Relaxed crystal structures

Zr3NiN (Cmcm), relaxed in r2SCAN:
{"group": "Cmcm", "cell": {"a": 3.309, "b": 11.093, "c": 8.8}, "sites": [["Zr", "4c", 0, 0.0648, 0.25], ["Zr", "8f", 0, 0.3684, 0.0616], ["Ni", "4c", 0, 0.7511, 0.25], ["N", "4a", 0, 0, 0]]}

Zr36Ni11SnN12 (Pmm2), relaxed in r2SCAN:
{"group": "Pmm2", "cell": {"a": 9.963, "b": 8.822, "c": 11.169}, "sites": [["Sn", "1a", 0, 0, 0.744], ["Zr", "1a", 0, 0, 0.0681], ["Zr", "2e", 0.3343, 0, 0.0665], ["Zr", "2e", 0.1767, 0, 0.5478], ["Zr", "1c", 0.5, 0, 0.5657], ["Zr", "1b", 0, 0.5, 0.9354], ["Zr", "2f", 0.3361, 0.5, 0.9369], ["Zr", "2f", 0.1662, 0.5, 0.4348], ["Zr", "1d", 0.5, 0.5, 0.4356], ["Zr", "2g", 0, 0.1884, 0.3658], ["Zr", "4i", 0.3358, 0.1909, 0.3667], ["Zr", "4i", 0.1732, 0.1997, 0.877], ["Zr", "2h", 0.5, 0.1865, 0.8677], ["Zr", "2g", 0, 0.3105, 0.6297], ["Zr", "4i", 0.3336, 0.3107, 0.6308], ["Zr", "4i", 0.167, 0.3126, 0.1336], ["Zr", "2h", 0.5, 0.3111, 0.1319], ["Ni", "2e", 0.3238, 0, 0.751], ["Ni", "2e", 0.1699, 0, 0.2524], ["Ni", "1c", 0.5, 0, 0.2507], ["Ni", "1b", 0, 0.5, 0.2489], ["Ni", "2f", 0.335, 0.5, 0.2493], ["Ni", "2f", 0.1677, 0.5, 0.7474], ["Ni", "1d", 0.5, 0.5, 0.7457], ["N", "2g", 0, 0.2488, 0.0023], ["N", "4i", 0.336, 0.2498, 0.0023], ["N", "4i", 0.1666, 0.2516, 0.4974], ["N", "2h", 0.5, 0.2509, 0.5]]}

Zr36Ni11PbN12 (Pmm2), relaxed in r2SCAN:
{"group": "Pmm2", "cell": {"a": 9.972, "b": 8.828, "c": 11.175}, "sites": [["Pb", "1a", 0, 0, 0.7447], ["Zr", "1a", 0, 0, 0.0685], ["Zr", "2e", 0.3345, 0, 0.0669], ["Zr", "2e", 0.1781, 0, 0.5467], ["Zr", "1c", 0.5, 0, 0.5648], ["Zr", "1b", 0, 0.5, 0.9355], ["Zr", "2f", 0.3366, 0.5, 0.9375], ["Zr", "2f", 0.1663, 0.5, 0.4342], ["Zr", "1d", 0.5, 0.5, 0.4355], ["Zr", "2g", 0, 0.1885, 0.3657], ["Zr", "4i", 0.336, 0.1912, 0.3663], ["Zr", "4i", 0.1745, 0.2009, 0.8777], ["Zr", "2h", 0.5, 0.1868, 0.868], ["Zr", "2g", 0, 0.3124, 0.6286], ["Zr", "4i", 0.3337, 0.3108, 0.6306], ["Zr", "4i", 0.1668, 0.3126, 0.134], ["Zr", "2h", 0.5, 0.311, 0.1322], ["Ni", "2e", 0.3256, 0, 0.7511], ["Ni", "2e", 0.1698, 0, 0.2526], ["Ni", "1c", 0.5, 0, 0.2509], ["Ni", "1b", 0, 0.5, 0.2486], ["Ni", "2f", 0.335, 0.5, 0.249], ["Ni", "2f", 0.1678, 0.5, 0.7474], ["Ni", "1d", 0.5, 0.5, 0.7457], ["N", "2g", 0, 0.2486, 0.002], ["N", "4i", 0.3362, 0.2498, 0.0028], ["N", "4i", 0.1667, 0.2516, 0.4974], ["N", "2h", 0.5, 0.2512, 0.4998]]}

YZr36Ni11N12 (Pmm2), relaxed in r2SCAN:
{"group": "Pmm2", "cell": {"a": 9.959, "b": 8.809, "c": 11.212}, "sites": [["Y", "1a", 0, 0, 0.7483], ["Zr", "1a", 0, 0, 0.064], ["Zr", "2e", 0.3355, 0, 0.0679], ["Zr", "2e", 0.1779, 0, 0.5509], ["Zr", "1c", 0.5, 0, 0.5625], ["Zr", "1b", 0, 0.5, 0.9339], ["Zr", "2f", 0.3352, 0.5, 0.9371], ["Zr", "2f", 0.1692, 0.5, 0.4308], ["Zr", "1d", 0.5, 0.5, 0.4357], ["Zr", "2g", 0, 0.1869, 0.3645], ["Zr", "4i", 0.3353, 0.1892, 0.3667], ["Zr", "4i", 0.176, 0.1979, 0.8756], ["Zr", "2h", 0.5, 0.1877, 0.8699], ["Zr", "2g", 0, 0.3146, 0.6231], ["Zr", "4i", 0.3325, 0.3105, 0.6308], ["Zr", "4i", 0.1656, 0.3121, 0.1319], ["Zr", "2h", 0.5, 0.3131, 0.1322], ["Ni", "2e", 0.3332, 0, 0.7511], ["Ni", "2e", 0.1675, 0, 0.2506], ["Ni", "1c", 0.5, 0, 0.2511], ["Ni", "1b", 0, 0.5, 0.2499], ["Ni", "2f", 0.334, 0.5, 0.2494], ["Ni", "2f", 0.1686, 0.5, 0.7482], ["Ni", "1d", 0.5, 0.5, 0.7461], ["N", "2g", 0, 0.2504, 0.0011], ["N", "4i", 0.3363, 0.25, 0.0033], ["N", "4i", 0.1673, 0.2535, 0.4942], ["N", "2h", 0.5, 0.2513, 0.4999]]}

Zr36Ni11N12I (Pmm2), relaxed in r2SCAN:
{"group": "Pmm2", "cell": {"a": 10.005, "b": 8.787, "c": 11.165}, "sites": [["I", "1a", 0, 0, 0.7493], ["Zr", "1a", 0, 0, 0.0687], ["Zr", "2e", 0.3352, 0, 0.0679], ["Zr", "2e", 0.1767, 0, 0.5522], ["Zr", "1c", 0.5, 0, 0.5594], ["Zr", "1b", 0, 0.5, 0.9309], ["Zr", "2f", 0.3353, 0.5, 0.937], ["Zr", "2f", 0.1657, 0.5, 0.4351], ["Zr", "1d", 0.5, 0.5, 0.4333], ["Zr", "2g", 0, 0.1868, 0.3661], ["Zr", "4i", 0.3345, 0.1901, 0.3664], ["Zr", "4i", 0.1771, 0.1966, 0.8747], ["Zr", "2h", 0.5, 0.1901, 0.8707], ["Zr", "2g", 0, 0.3127, 0.6276], ["Zr", "4i", 0.3346, 0.3106, 0.6307], ["Zr", "4i", 0.1655, 0.3122, 0.1318], ["Zr", "2h", 0.5, 0.3129, 0.133], ["Ni", "2e", 0.3462, 0, 0.7494], ["Ni", "2e", 0.1684, 0, 0.2523], ["Ni", "1c", 0.5, 0, 0.2509], ["Ni", "1b", 0, 0.5, 0.2492], ["Ni", "2f", 0.3313, 0.5, 0.2492], ["Ni", "2f", 0.1694, 0.5, 0.747], ["Ni", "1d", 0.5, 0.5, 0.7466], ["N", "2g", 0, 0.2456, -0.0009], ["N", "4i", 0.3357, 0.2501, 0.0036], ["N", "4i", 0.1669, 0.2519, 0.4966], ["N", "2h", 0.5, 0.2516, 0.4986]]}

Zr36Ni11BiN12 (Pmm2), relaxed in r2SCAN:
{"group": "Pmm2", "cell": {"a": 9.98, "b": 8.826, "c": 11.18}, "sites": [["Bi", "1a", 0, 0, 0.745], ["Zr", "1a", 0, 0, 0.069], ["Zr", "2e", 0.3346, 0, 0.0673], ["Zr", "2e", 0.178, 0, 0.5462], ["Zr", "1c", 0.5, 0, 0.5648], ["Zr", "1b", 0, 0.5, 0.9347], ["Zr", "2f", 0.3365, 0.5, 0.9377], ["Zr", "2f", 0.1659, 0.5, 0.4344], ["Zr", "1d", 0.5, 0.5, 0.4351], ["Zr", "2g", 0, 0.1881, 0.3652], ["Zr", "4i", 0.3359, 0.191, 0.3665], ["Zr", "4i", 0.1757, 0.2012, 0.8779], ["Zr", "2h", 0.5, 0.1875, 0.8687], ["Zr", "2g", 0, 0.3125, 0.628], ["Zr", "4i", 0.3339, 0.3111, 0.6307], ["Zr", "4i", 0.1666, 0.3125, 0.1338], ["Zr", "2h", 0.5, 0.3114, 0.1325], ["Ni", "2e", 0.3287, 0, 0.7515], ["Ni", "2e", 0.1698, 0, 0.2529], ["Ni", "1c", 0.5, 0, 0.2507], ["Ni", "1b", 0, 0.5, 0.2486], ["Ni", "2f", 0.3344, 0.5, 0.2491], ["Ni", "2f", 0.1676, 0.5, 0.747], ["Ni", "1d", 0.5, 0.5, 0.7453], ["N", "2g", 0, 0.2477, 0.0017], ["N", "4i", 0.3365, 0.2499, 0.0034], ["N", "4i", 0.1668, 0.2518, 0.497], ["N", "2h", 0.5, 0.2512, 0.4997]]}

Zr35TiNi11BiN12 (Pmm2), relaxed in r2SCAN:
{"group": "Pmm2", "cell": {"a": 9.974, "b": 8.785, "c": 11.18}, "sites": [["Bi", "1a", 0, 0, 0.7442], ["Zr", "1a", 0, 0, 0.0671], ["Zr", "2e", 0.3345, 0, 0.0685], ["Zr", "2e", 0.181, 0, 0.5492], ["Ti", "1c", 0.5, 0, 0.5549], ["Zr", "1b", 0, 0.5, 0.9317], ["Zr", "2f", 0.336, 0.5, 0.9381], ["Zr", "2f", 0.1664, 0.5, 0.4359], ["Zr", "1d", 0.5, 0.5, 0.4347], ["Zr", "2g", 0, 0.1877, 0.3671], ["Zr", "4i", 0.3365, 0.1897, 0.3667], ["Zr", "4i", 0.177, 0.1989, 0.8764], ["Zr", "2h", 0.5, 0.1893, 0.8708], ["Zr", "2g", 0, 0.3128, 0.6294], ["Zr", "4i", 0.336, 0.3077, 0.6304], ["Zr", "4i", 0.1658, 0.3123, 0.1331], ["Zr", "2h", 0.5, 0.312, 0.1339], ["Ni", "2e", 0.3508, 0, 0.7425], ["Ni", "2e", 0.1674, 0, 0.2526], ["Ni", "1c", 0.5, 0, 0.2499], ["Ni", "1b", 0, 0.5, 0.2504], ["Ni", "2f", 0.3327, 0.5, 0.2497], ["Ni", "2f", 0.1714, 0.5, 0.7463], ["Ni", "1d", 0.5, 0.5, 0.7462], ["N", "2g", 0, 0.2473, -0.0003], ["N", "4i", 0.3359, 0.2498, 0.0041], ["N", "4i", 0.1676, 0.2509, 0.4977], ["N", "2h", 0.5, 0.2457, 0.4997]]}

Zr36Ni11N12Po (Pmm2), relaxed in r2SCAN:
{"group": "Pmm2", "cell": {"a": 10, "b": 8.816, "c": 11.179}, "sites": [["Po", "1a", 0, 0, 0.7471], ["Zr", "1a", 0, 0, 0.0685], ["Zr", "2e", 0.335, 0, 0.0681], ["Zr", "2e", 0.1783, 0, 0.5473], ["Zr", "1c", 0.5, 0, 0.5624], ["Zr", "1b", 0, 0.5, 0.933], ["Zr", "2f", 0.3363, 0.5, 0.9379], ["Zr", "2f", 0.1657, 0.5, 0.4346], ["Zr", "1d", 0.5, 0.5, 0.4342], ["Zr", "2g", 0, 0.1876, 0.3655], ["Zr", "4i", 0.3354, 0.1908, 0.3665], ["Zr", "4i", 0.1778, 0.2007, 0.8774], ["Zr", "2h", 0.5, 0.1889, 0.8699], ["Zr", "2g", 0, 0.3137, 0.6273], ["Zr", "4i", 0.3343, 0.3109, 0.6306], ["Zr", "4i", 0.166, 0.3124, 0.1333], ["Zr", "2h", 0.5, 0.3122, 0.1333], ["Ni", "2e", 0.3374, 0, 0.751], ["Ni", "2e", 0.1689, 0, 0.2529], ["Ni", "1c", 0.5, 0, 0.2509], ["Ni", "1b", 0, 0.5, 0.2489], ["Ni", "2f", 0.3328, 0.5, 0.2491], ["Ni", "2f", 0.1686, 0.5, 0.7468], ["Ni", "1d", 0.5, 0.5, 0.7458], ["N", "2g", 0, 0.2467, 0.0005], ["N", "4i", 0.3366, 0.2501, 0.0042], ["N", "4i", 0.1668, 0.252, 0.4967], ["N", "2h", 0.5, 0.2515, 0.4992]]}

Zr36Ni11N12Po (Pm), relaxed in r2SCAN:
{"group": "Pm", "cell": {"a": 10.036, "b": 8.812, "c": 11.664, "beta": 107.22}, "sites": [["Po", "1a", 0.9987, 0, 0.0027], ["Ni", "1a", 0.3358, 0, 0.1686], ["Ni", "1a", 0.6613, 0, 0.3289], ["Ni", "1a", 0.0044, 0, 0.501], ["Ni", "1a", 0.3322, 0, 0.6666], ["Ni", "1a", 0.667, 0, 0.8331], ["Ni", "1b", 0.1695, 0.5, 0.0876], ["Ni", "1b", 0.494, 0.5, 0.2504], ["Ni", "1b", 0.8324, 0.5, 0.4193], ["Ni", "1b", 0.1654, 0.5, 0.5854], ["Ni", "1b", 0.5031, 0.5, 0.7544], ["Ni", "1b", 0.8306, 0.5, 0.9174], ["Zr", "1a", 0.1101, 0, 0.2589], ["Zr", "1a", 0.4349, 0, 0.4052], ["Zr", "1a", 0.7698, 0, 0.5659], ["Zr", "1a", 0.1052, 0, 0.7364], ["Zr", "1a", 0.4431, 0, 0.9048], ["Zr", "1a", 0.755, 0, 0.0812], ["Zr", "1b", 0.0609, 0.5, 0.8475], ["Zr", "1b", 0.3994, 0.5, 0.0114], ["Zr", "1b", 0.7289, 0.5, 0.1814], ["Zr", "1b", 0.0599, 0.5, 0.3476], ["Zr", "1b", 0.3951, 0.5, 0.5146], ["Zr", "1b", 0.7254, 0.5, 0.6742], ["Zr", "2c", 0.22, 0.2012, 0.9834], ["Zr", "2c", 0.5377, 0.1914, 0.1531], ["Zr", "2c", 0.8716, 0.1874, 0.3217], ["Zr", "2c", 0.2073, 0.1908, 0.4888], ["Zr", "2c", 0.5382, 0.1875, 0.6501], ["Zr", "2c", 0.8643, 0.201, 0.8046], ["Zr", "2c", 0.9598, 0.3143, 0.1033], ["Zr", "2c", 0.2926, 0.3108, 0.2677], ["Zr", "2c", 0.6242, 0.3124, 0.4311], ["Zr", "2c", 0.9608, 0.312, 0.5974], ["Zr", "2c", 0.2951, 0.3127, 0.7641], ["Zr", "2c", 0.629, 0.3104, 0.9331], ["N", "2c", 0.0841, 0.247, 0.7917], ["N", "2c", 0.421, 0.2504, 0.9576], ["N", "2c", 0.7503, 0.252, 0.129], ["N", "2c", 0.0816, 0.252, 0.2954], ["N", "2c", 0.4159, 0.2508, 0.4593], ["N", "2c", 0.7462, 0.2494, 0.6199]]}

HfZr35Ni11N12Po (P1), relaxed in r2SCAN:
{"group": "P1", "cell": {"a": 10.031, "b": 8.811, "c": 11.659, "alpha": 90.05, "beta": 107.24, "gamma": 89.98}, "sites": [["Po", "1a", 0.9985, 0.0002, 0.0026], ["Ni", "1a", 0.3378, 0.0026, 0.1687], ["Ni", "1a", 0.66, 0.0023, 0.3276], ["Ni", "1a", 0.005, 0.0001, 0.5012], ["Ni", "1a", 0.3323, 0, 0.6666], ["Ni", "1a", 0.6665, -0.0002, 0.8325], ["Ni", "1a", 0.1688, 0.4995, 0.0877], ["Ni", "1a", 0.4944, 0.4971, 0.25], ["Ni", "1a", 0.8321, 0.4997, 0.4192], ["Ni", "1a", 0.1661, 0.4996, 0.5857], ["Ni", "1a", 0.5025, 0.5, 0.7542], ["Ni", "1a", 0.8309, 0.5, 0.9175], ["Zr", "1a", 0.1098, -0.0001, 0.2587], ["Zr", "1a", 0.435, -0.0004, 0.4052], ["Zr", "1a", 0.7698, -0.0002, 0.5656], ["Zr", "1a", 0.1056, 0.0001, 0.7366], ["Zr", "1a", 0.4431, 0.0002, 0.9054], ["Zr", "1a", 0.7548, 0.0001, 0.0811], ["Zr", "1a", 0.061, 0.5, 0.8477], ["Zr", "1a", 0.3994, 0.5007, 0.0121], ["Zr", "1a", 0.7286, 0.5006, 0.1816], ["Zr", "1a", 0.0597, 0.4999, 0.3475], ["Zr", "1a", 0.3952, 0.4997, 0.5141], ["Zr", "1a", 0.7252, 0.4998, 0.674], ["Zr", "1a", 0.2204, 0.2012, 0.9842], ["Zr", "1a", 0.2198, 0.7991, 0.9837], ["Hf", "1a", 0.5381, 0.1928, 0.1523], ["Zr", "1a", 0.5376, 0.8101, 0.1532], ["Zr", "1a", 0.871, 0.1874, 0.3217], ["Zr", "1a", 0.8716, 0.813, 0.322], ["Zr", "1a", 0.2072, 0.1909, 0.4886], ["Zr", "1a", 0.2074, 0.8089, 0.4887], ["Zr", "1a", 0.5382, 0.1875, 0.6502], ["Zr", "1a", 0.5382, 0.8122, 0.65], ["Zr", "1a", 0.8643, 0.2009, 0.8046], ["Zr", "1a", 0.8642, 0.7991, 0.8044], ["Zr", "1a", 0.9591, 0.314, 0.1036], ["Zr", "1a", 0.9596, 0.6858, 0.1033], ["Zr", "1a", 0.2927, 0.3098, 0.2672], ["Zr", "1a", 0.2926, 0.689, 0.2672], ["Zr", "1a", 0.6241, 0.3114, 0.4308], ["Zr", "1a", 0.6243, 0.6874, 0.4309], ["Zr", "1a", 0.9609, 0.3119, 0.5974], ["Zr", "1a", 0.961, 0.6878, 0.5974], ["Zr", "1a", 0.2953, 0.3124, 0.7648], ["Zr", "1a", 0.2951, 0.6874, 0.7644], ["Zr", "1a", 0.6291, 0.3111, 0.9327], ["Zr", "1a", 0.6289, 0.6896, 0.9333], ["N", "1a", 0.0841, 0.247, 0.7919], ["N", "1a", 0.0842, 0.753, 0.7918], ["N", "1a", 0.4225, 0.2507, 0.9599], ["N", "1a", 0.421, 0.7499, 0.9577], ["N", "1a", 0.7476, 0.2521, 0.129], ["N", "1a", 0.7501, 0.7483, 0.129], ["N", "1a", 0.0814, 0.2519, 0.2955], ["N", "1a", 0.0816, 0.7479, 0.2955], ["N", "1a", 0.4158, 0.2503, 0.459], ["N", "1a", 0.4158, 0.7488, 0.459], ["N", "1a", 0.7464, 0.2493, 0.6198], ["N", "1a", 0.7463, 0.7503, 0.6197]]}

Zr36Ni11BiN12 (Pm), relaxed in r2SCAN:
{"group": "Pm", "cell": {"a": 8.865, "b": 10.066, "c": 11.226, "beta": 91.22}, "sites": [["Bi", "1b", 0.2713, 0.5, 0.5146], ["N", "1a", -0.0087, 0, 0.8648], ["N", "1b", 0.7485, 0.5, 0.4995], ["N", "1a", 0.2517, 0, 0.0028], ["N", "1a", 0.7417, 0, 0.0051], ["N", "2c", 0.2472, 0.3326, -0.0012], ["N", "2c", 0.7477, 0.3314, -0.0024], ["N", "2c", 0.2533, 0.1618, 0.4971], ["N", "2c", 0.7502, 0.1675, 0.4973], ["Zr", "1a", -0.0016, 0, 0.0659], ["Zr", "2c", 0, 0.335, 0.0635], ["Zr", "2c", 0.003, 0.1702, 0.5658], ["Zr", "1b", 0.9736, 0.5, 0.5759], ["Zr", "1a", 0.4967, 0, 0.9427], ["Zr", "2c", 0.4951, 0.33, 0.9352], ["Zr", "2c", 0.5001, 0.1657, 0.4305], ["Zr", "1b", 0.5353, 0.5, 0.3978], ["Zr", "1a", 0.1859, 0, 0.3676], ["Zr", "1a", 0.8097, 0, 0.3703], ["Zr", "2c", 0.1745, 0.3096, 0.352], ["Zr", "2c", 0.8162, 0.3303, 0.3689], ["Zr", "2c", 0.1702, 0.1598, 0.8693], ["Zr", "2c", 0.8159, 0.16, 0.8691], ["Zr", "1b", 0.1873, 0.5, 0.8679], ["Zr", "1b", 0.8056, 0.5, 0.8694], ["Zr", "1a", 0.3176, 0, 0.6246], ["Zr", "1a", 0.6897, 0, 0.6205], ["Zr", "2c", 0.3311, 0.2918, 0.6601], ["Zr", "2c", 0.6884, 0.3294, 0.6274], ["Zr", "2c", 0.3105, 0.1667, 0.1281], ["Zr", "2c", 0.6926, 0.1663, 0.1294], ["Zr", "1b", 0.3117, 0.5, 0.1305], ["Zr", "1b", 0.6886, 0.5, 0.1279], ["Ni", "2c", -0.0119, 0.3351, 0.7551], ["Ni", "2c", 0.9908, 0.1588, 0.2494], ["Ni", "1b", 1.0058, 0.5, 0.2482], ["Ni", "1a", 0.5034, 0, 0.2483], ["Ni", "2c", 0.5042, 0.3205, 0.2414], ["Ni", "2c", 0.5195, 0.1458, 0.7559], ["Ni", "1b", 0.493, 0.5, 0.7542]]}
